Relaxed structures from a DFT study of CH2OH adsorbed on Ni(111)

They can include metastable forms and reference structures, such as a clean host or a free molecule. Learned potentials proposed many of the starting structures, and made any amorphous part.

A slab (CH3Ni64O, net moment 39 μB), relaxed in rev-vdW-DF2 with the first 32 atoms held:
69
Lattice="9.8909 0 0 -4.9455 8.5658 0 0 0 22.5" pbc="T T F"
Ni 0 0 6
Ni 2.473 0 6
Ni 4.946 0 6
Ni 7.418 0 6
Ni -1.236 2.141 6
Ni 1.236 2.141 6
Ni 3.709 2.141 6
Ni 6.182 2.141 6
Ni -2.473 4.283 6
Ni 0 4.283 6
Ni 2.473 4.283 6
Ni 4.946 4.283 6
Ni -3.709 6.424 6
Ni -1.236 6.424 6
Ni 1.236 6.424 6
Ni 3.709 6.424 6
Ni 0 1.428 8.019
Ni 2.473 1.428 8.019
Ni 4.946 1.428 8.019
Ni 7.418 1.428 8.019
Ni -1.236 3.569 8.019
Ni 1.236 3.569 8.019
Ni 3.709 3.569 8.019
Ni 6.182 3.569 8.019
Ni -2.473 5.71 8.019
Ni 0 5.71 8.019
Ni 2.473 5.71 8.019
Ni 4.946 5.71 8.019
Ni -3.709 7.852 8.019
Ni -1.236 7.852 8.019
Ni 1.236 7.852 8.019
Ni 3.709 7.852 8.019
Ni 1.243 0.712 10.03
Ni 3.718 0.71 10.021
Ni 6.186 0.73 10.046
Ni 8.659 0.709 10.021
Ni 0.007 2.856 10.024
Ni 2.479 2.857 10.023
Ni 4.955 2.855 10.046
Ni 7.42 2.855 10.04
Ni 1.238 5 10.023
Ni 3.725 4.989 10.048
Ni 6.185 4.989 10.05
Ni -2.466 7.133 10.026
Ni 0.004 7.139 10.03
Ni 2.473 7.138 10.025
Ni 4.949 7.133 10.025
Ni -1.247 4.987 10.052
Ni 4.953 0.008 12.025
Ni -1.187 2.114 12.004
Ni 1.248 2.137 12.029
Ni 3.69 2.119 12.001
Ni 0.02 4.282 12.023
Ni 2.455 4.282 12.017
Ni -1.229 6.427 12.027
Ni 1.237 6.429 12.027
Ni 3.701 6.443 12.02
Ni -3.698 6.452 12.009
Ni -4.934 8.562 12.026
Ni -2.462 8.563 12.029
Ni 2.481 8.563 12.021
Ni 6.218 2.156 12.118
Ni -2.447 4.261 12.101
Ni 4.903 4.308 12.09
C 6.506 3.299 13.745
H 7.335 4.008 14.019
O 5.28 4.002 14.119
H 4.601 3.331 14.344
H 6.653 2.407 14.379

A slab (CH3Ni64O, net moment 39 μB), relaxed in rev-vdW-DF2 with the first 32 atoms held:
69
Lattice="9.8909 0 0 -4.9455 8.5658 0 0 0 22.5" pbc="T T F"
Ni 0 0 6
Ni 2.473 0 6
Ni 4.946 0 6
Ni 7.418 0 6
Ni -1.236 2.141 6
Ni 1.236 2.141 6
Ni 3.709 2.141 6
Ni 6.182 2.141 6
Ni -2.473 4.283 6
Ni 0 4.283 6
Ni 2.473 4.283 6
Ni 4.946 4.283 6
Ni -3.709 6.424 6
Ni -1.236 6.424 6
Ni 1.236 6.424 6
Ni 3.709 6.424 6
Ni 0 1.428 8.019
Ni 2.473 1.428 8.019
Ni 4.946 1.428 8.019
Ni 7.418 1.428 8.019
Ni -1.236 3.569 8.019
Ni 1.236 3.569 8.019
Ni 3.709 3.569 8.019
Ni 6.182 3.569 8.019
Ni -2.473 5.71 8.019
Ni 0 5.71 8.019
Ni 2.473 5.71 8.019
Ni 4.946 5.71 8.019
Ni -3.709 7.852 8.019
Ni -1.236 7.852 8.019
Ni 1.236 7.852 8.019
Ni 3.709 7.852 8.019
Ni 1.242 0.714 10.025
Ni 3.722 0.706 10.041
Ni 8.659 0.713 10.02
Ni 4.962 2.845 10.039
Ni 7.409 2.844 10.046
Ni -0.001 2.854 10.028
Ni 2.476 2.853 10.019
Ni -1.235 4.993 10.031
Ni 1.236 4.996 10.028
Ni 3.714 4.989 10.03
Ni 6.186 4.991 10.029
Ni -2.467 7.134 10.028
Ni 2.475 7.135 10.027
Ni 4.949 7.134 10.03
Ni 6.181 0.715 10.051
Ni 0.005 7.152 10.061
Ni -1.228 2.139 12.017
Ni 1.235 2.139 12.027
Ni 3.682 2.164 11.99
Ni 0 4.279 12.029
Ni 2.47 4.281 12.027
Ni 4.948 4.284 12.022
Ni 7.418 4.274 12.027
Ni -3.706 6.418 12.028
Ni -1.243 6.411 12.027
Ni 1.25 6.404 12.024
Ni 3.719 6.414 12.028
Ni 2.51 8.546 11.999
Ni -4.935 8.561 12.024
Ni -2.487 8.559 12.015
Ni 0.005 8.556 12.127
Ni 6.178 2.125 12.175
C 5.935 1.635 14.029
O 5.09 0.451 14.151
H 4.17 0.74 14.331
H 6.908 1.363 14.46
H 5.483 2.481 14.566

A slab (CH3Ni64O, net moment 39.1 μB), relaxed in rev-vdW-DF2 with the first 32 atoms held:
69
Lattice="9.8909 0 0 -4.9455 8.5658 0 0 0 22.5" pbc="T T F"
Ni 0 0 6
Ni 2.473 0 6
Ni 4.946 0 6
Ni 7.418 0 6
Ni -1.236 2.141 6
Ni 1.236 2.141 6
Ni 3.709 2.141 6
Ni 6.182 2.141 6
Ni -2.473 4.283 6
Ni 0 4.283 6
Ni 2.473 4.283 6
Ni 4.946 4.283 6
Ni -3.709 6.424 6
Ni -1.236 6.424 6
Ni 1.236 6.424 6
Ni 3.709 6.424 6
Ni 0 1.428 8.019
Ni 2.473 1.428 8.019
Ni 4.946 1.428 8.019
Ni 7.418 1.428 8.019
Ni -1.236 3.569 8.019
Ni 1.236 3.569 8.019
Ni 3.709 3.569 8.019
Ni 6.182 3.569 8.019
Ni -2.473 5.71 8.019
Ni 0 5.71 8.019
Ni 2.473 5.71 8.019
Ni 4.946 5.71 8.019
Ni -3.709 7.852 8.019
Ni -1.236 7.852 8.019
Ni 1.236 7.852 8.019
Ni 3.709 7.852 8.019
Ni 1.238 0.712 10.028
Ni 3.715 0.711 10.031
Ni 6.19 0.713 10.03
Ni 8.66 0.712 10.024
Ni 0.004 2.865 10.048
Ni 2.477 2.854 10.03
Ni 4.951 2.854 10.028
Ni 7.423 2.865 10.038
Ni -1.235 4.987 10.048
Ni 3.717 4.992 10.03
Ni 6.201 4.986 10.049
Ni -2.472 7.134 10.018
Ni 0.007 7.134 10.023
Ni 2.48 7.131 10.025
Ni 4.952 7.13 10.028
Ni 1.227 4.986 10.057
Ni 2.476 0 12.026
Ni 4.952 0.001 12.031
Ni 1.254 2.123 12.021
Ni 3.716 2.138 12.029
Ni 6.178 2.132 12.018
Ni 8.652 2.102 12
Ni 2.492 4.278 12.026
Ni 4.955 4.279 12.028
Ni -3.704 6.423 12.02
Ni 1.248 6.437 12.017
Ni 3.715 6.42 12.028
Ni -1.236 6.461 11.99
Ni -4.939 8.555 12.026
Ni 2.477 8.554 12.026
Ni 0.011 4.28 12.128
Ni -2.452 4.27 12.173
C -1.901 4.149 14.023
O -0.46 4.352 14.152
H -0.293 5.302 14.332
H 7.787 3.151 14.432
H -2.445 4.925 14.582

A slab (CH3Ni64O, net moment 39.2 μB), relaxed in rev-vdW-DF2 with the first 32 atoms held:
69
Lattice="9.8909 0 0 -4.9455 8.5658 0 0 0 22.5" pbc="T T F"
Ni 0 0 6
Ni 2.473 0 6
Ni 4.946 0 6
Ni 7.418 0 6
Ni -1.236 2.141 6
Ni 1.236 2.141 6
Ni 3.709 2.141 6
Ni 6.182 2.141 6
Ni -2.473 4.283 6
Ni 0 4.283 6
Ni 2.473 4.283 6
Ni 4.946 4.283 6
Ni -3.709 6.424 6
Ni -1.236 6.424 6
Ni 1.236 6.424 6
Ni 3.709 6.424 6
Ni 0 1.428 8.019
Ni 2.473 1.428 8.019
Ni 4.946 1.428 8.019
Ni 7.418 1.428 8.019
Ni -1.236 3.569 8.019
Ni 1.236 3.569 8.019
Ni 3.709 3.569 8.019
Ni 6.182 3.569 8.019
Ni -2.473 5.71 8.019
Ni 0 5.71 8.019
Ni 2.473 5.71 8.019
Ni 4.946 5.71 8.019
Ni -3.709 7.852 8.019
Ni -1.236 7.852 8.019
Ni 1.236 7.852 8.019
Ni 3.709 7.852 8.019
Ni 1.235 0.706 10.034
Ni 3.713 0.713 10.024
Ni 6.192 0.706 10.041
Ni 8.657 0.709 10.046
Ni -0.002 2.847 10.031
Ni 7.437 2.843 10.047
Ni 2.478 2.852 10.019
Ni 4.952 2.853 10.018
Ni -1.233 4.99 10.029
Ni 1.242 4.991 10.026
Ni 3.715 4.997 10.024
Ni 6.188 4.992 10.031
Ni -2.47 7.133 10.029
Ni 0.003 7.133 10.028
Ni 2.477 7.144 10.048
Ni 4.95 7.151 10.051
Ni 3.716 2.138 12.023
Ni 1.276 2.158 11.998
Ni 6.162 2.156 12.004
Ni -2.465 4.271 12.029
Ni 0.001 4.276 12.02
Ni 2.48 4.277 12.023
Ni 4.952 4.275 12.027
Ni -3.699 6.414 12.028
Ni -1.237 6.412 12.03
Ni 1.224 6.397 12.021
Ni 3.717 6.387 12.014
Ni -2.459 8.555 12.019
Ni -0.02 8.556 12.018
Ni 0.009 0.004 12.099
Ni -1.215 2.11 12.116
Ni 2.43 8.533 12.094
C 8.98 0.978 13.746
H -0.077 0.271 14.014
O 7.758 0.273 14.129
H 7.08 0.942 14.364
H -0.76 1.87 14.379
